Relaxed point defects in TiO2 (Pbcn)

Each is one defect in a periodic cell, named by the atoms that it adds and removes. Nearby atoms may have rearranged, and its site needn't be the most stable one. Unless it was free, the lattice is the bulk crystal's, which may come from another functional.

V in place of one Ti atom (O64Ti31V, charge -2, atomic moments summing to 2.7 μB), relaxed in HSE06:
96
Lattice="9.0906 -5.5134 0 9.0906 5.5134 0 0 -5.5134 9.7876" pbc="T T T"
O 5.771 -3.422 0.399
O 10.398 -3.345 0.351
O 1.092 -0.713 0.358
O 5.577 -0.668 0.403
O 14.672 -0.656 0.389
O 10.122 -0.644 0.394
O 5.782 2.088 0.393
O 10.332 2.087 0.397
V 9.09 -4.69 1.221
Ti 2.288 -1.809 1.217
Ti 11.338 -1.844 1.179
Ti 15.894 -1.809 1.226
Ti 4.547 0.941 1.217
Ti 13.635 0.942 1.225
Ti 9.091 0.957 1.22
Ti 6.845 -1.845 1.266
O 12.411 -3.423 2.044
O 12.604 -0.668 2.041
O 8.059 -0.644 2.049
O 7.851 2.087 2.046
O 7.784 -3.345 2.092
O 3.51 -0.656 2.055
O 17.09 -0.713 2.086
O 12.401 2.088 2.052
O 5.573 -4.86 2.836
O 1.236 -2.105 2.84
O 10.326 -2.101 2.838
O 14.856 -2.117 2.845
O 10.13 0.657 2.842
O 5.755 -2.083 2.865
O 5.588 0.659 2.852
O 10.175 -4.885 2.957
Ti 9.109 -6.435 3.642
Ti 6.841 -3.707 3.63
Ti 11.351 -3.717 3.659
Ti 9.098 -0.966 3.667
Ti 13.612 -0.958 3.652
Ti 4.534 -0.941 3.684
Ti 6.822 1.808 3.673
Ti 11.36 1.801 3.669
O 8.055 -4.855 4.504
O 12.608 -4.851 4.507
O 3.301 -2.093 4.487
O 7.861 -2.09 4.504
O 12.405 -2.078 4.51
O 16.944 -2.096 4.497
O 8.057 0.66 4.487
O 12.594 0.667 4.491
O 5.586 -6.157 5.282
O 10.115 -6.184 5.327
O 1.234 -3.415 5.288
O 5.771 -3.394 5.307
O 10.324 -3.407 5.306
O 14.872 -3.404 5.291
O 5.585 -0.646 5.297
O 10.134 -0.65 5.278
Ti 6.819 -7.288 6.092
Ti 11.363 -7.313 6.121
Ti 9.101 -4.551 6.11
Ti 4.544 -4.525 6.115
Ti 13.637 -4.54 6.114
Ti 6.819 -1.799 6.111
Ti 11.364 -1.775 6.141
Ti 9.082 0.963 6.119
O 12.596 -6.159 6.935
O 3.321 -3.393 6.924
O 7.858 -3.415 6.943
O 12.402 -3.404 6.94
O 16.948 -3.407 6.924
O 8.066 -0.672 6.904
O 12.596 -0.643 6.95
O 8.047 -6.163 6.955
O 5.776 -7.591 7.72
O 10.32 -7.603 7.727
O 1.035 -4.854 7.727
O 10.126 -4.853 7.743
O 14.664 -4.851 7.722
O 5.589 -4.846 7.739
O 5.79 -2.093 7.744
O 10.329 -2.098 7.733
Ti 13.647 -6.453 8.548
Ti 4.569 -6.471 8.581
Ti 9.083 -6.48 8.566
Ti 2.248 -3.706 8.601
Ti 6.821 -3.712 8.56
Ti 11.36 -3.705 8.556
Ti 15.92 -3.718 8.569
Ti 9.073 -0.92 8.59
O 17.096 -4.886 9.273
O 7.855 -7.614 9.393
O 12.427 -7.596 9.366
O 3.519 -4.859 9.393
O 8.053 -4.857 9.388
O 12.594 -4.855 9.378
O 7.854 -2.105 9.39
O 12.416 -2.117 9.385

V in place of one Ti atom (O64Ti31V, charge -3, atomic moments summing to 3.7 μB), relaxed in HSE06:
96
Lattice="9.0906 -5.5134 0 9.0906 5.5134 0 0 -5.5134 9.7876" pbc="T T T"
O 5.77 -3.411 0.396
O 10.375 -3.368 0.376
O 5.585 -0.666 0.404
O 14.657 -0.656 0.383
O 10.125 -0.647 0.398
O 5.764 2.072 0.395
O 10.322 2.1 0.384
O 1.104 -0.626 0.45
V 9.084 -4.669 1.235
Ti 2.251 -1.794 1.245
Ti 6.842 -1.828 1.247
Ti 11.338 -1.835 1.189
Ti 15.918 -1.798 1.22
Ti 4.555 0.94 1.224
Ti 13.631 0.941 1.204
Ti 9.095 0.971 1.219
O 12.41 -3.423 2.045
O 8.056 -0.651 2.042
O 12.598 -0.673 2.039
O 17.094 -0.673 1.989
O 12.426 2.07 2.043
O 7.814 -3.38 2.06
O 3.528 -0.655 2.062
O 7.859 2.096 2.056
O 5.582 -4.865 2.832
O 1.3 -2.154 2.816
O 5.771 -2.089 2.848
O 10.325 -2.101 2.838
O 10.132 0.647 2.828
O 10.153 -4.848 2.914
O 14.852 -2.112 2.853
O 5.59 0.661 2.854
Ti 6.822 -3.719 3.635
Ti 11.355 1.816 3.641
Ti 9.082 -6.409 3.7
Ti 11.364 -3.718 3.661
Ti 4.543 -0.952 3.673
Ti 9.099 -0.965 3.669
Ti 13.607 -0.961 3.655
Ti 6.819 1.824 3.68
O 12.606 -4.859 4.498
O 8.021 -4.815 4.54
O 3.317 -2.097 4.496
O 7.858 -2.091 4.476
O 12.409 -2.095 4.486
O 16.902 -2.119 4.525
O 8.061 0.667 4.467
O 12.601 0.663 4.49
O 5.578 -6.167 5.288
O 1.23 -3.411 5.278
O 5.767 -3.41 5.286
O 10.325 -3.411 5.29
O 14.866 -3.417 5.304
O 5.581 -0.65 5.286
O 10.134 -0.651 5.269
O 10.172 -6.144 5.405
Ti 6.806 -7.296 6.102
Ti 11.368 -7.32 6.122
Ti 9.11 -4.562 6.106
Ti 13.643 -4.569 6.117
Ti 4.542 -4.535 6.115
Ti 6.828 -1.803 6.114
Ti 11.359 -1.788 6.145
Ti 9.076 0.962 6.11
O 8.031 -0.65 6.838
O 12.605 -6.17 6.94
O 3.315 -3.417 6.944
O 12.418 -3.422 6.921
O 16.952 -3.413 6.936
O 12.604 -0.651 6.946
O 8.05 -6.167 6.954
O 7.861 -3.405 6.953
O 5.773 -7.602 7.732
O 10.321 -7.613 7.744
O 14.674 -4.863 7.731
O 1.043 -4.85 7.714
O 5.587 -4.847 7.733
O 5.774 -2.098 7.735
O 10.392 -2.141 7.699
O 10.12 -4.85 7.769
Ti 11.356 -3.68 8.539
Ti 4.555 -6.477 8.577
Ti 9.087 -6.471 8.56
Ti 13.642 -6.465 8.561
Ti 2.246 -3.723 8.599
Ti 6.827 -3.703 8.568
Ti 15.916 -3.717 8.573
Ti 9.06 -0.903 8.579
O 7.855 -7.604 9.386
O 12.41 -7.606 9.378
O 3.516 -4.861 9.392
O 8.05 -4.863 9.397
O 12.602 -4.855 9.375
O 17.101 -4.819 9.354
O 7.805 -2.134 9.395
O 12.422 -2.107 9.377
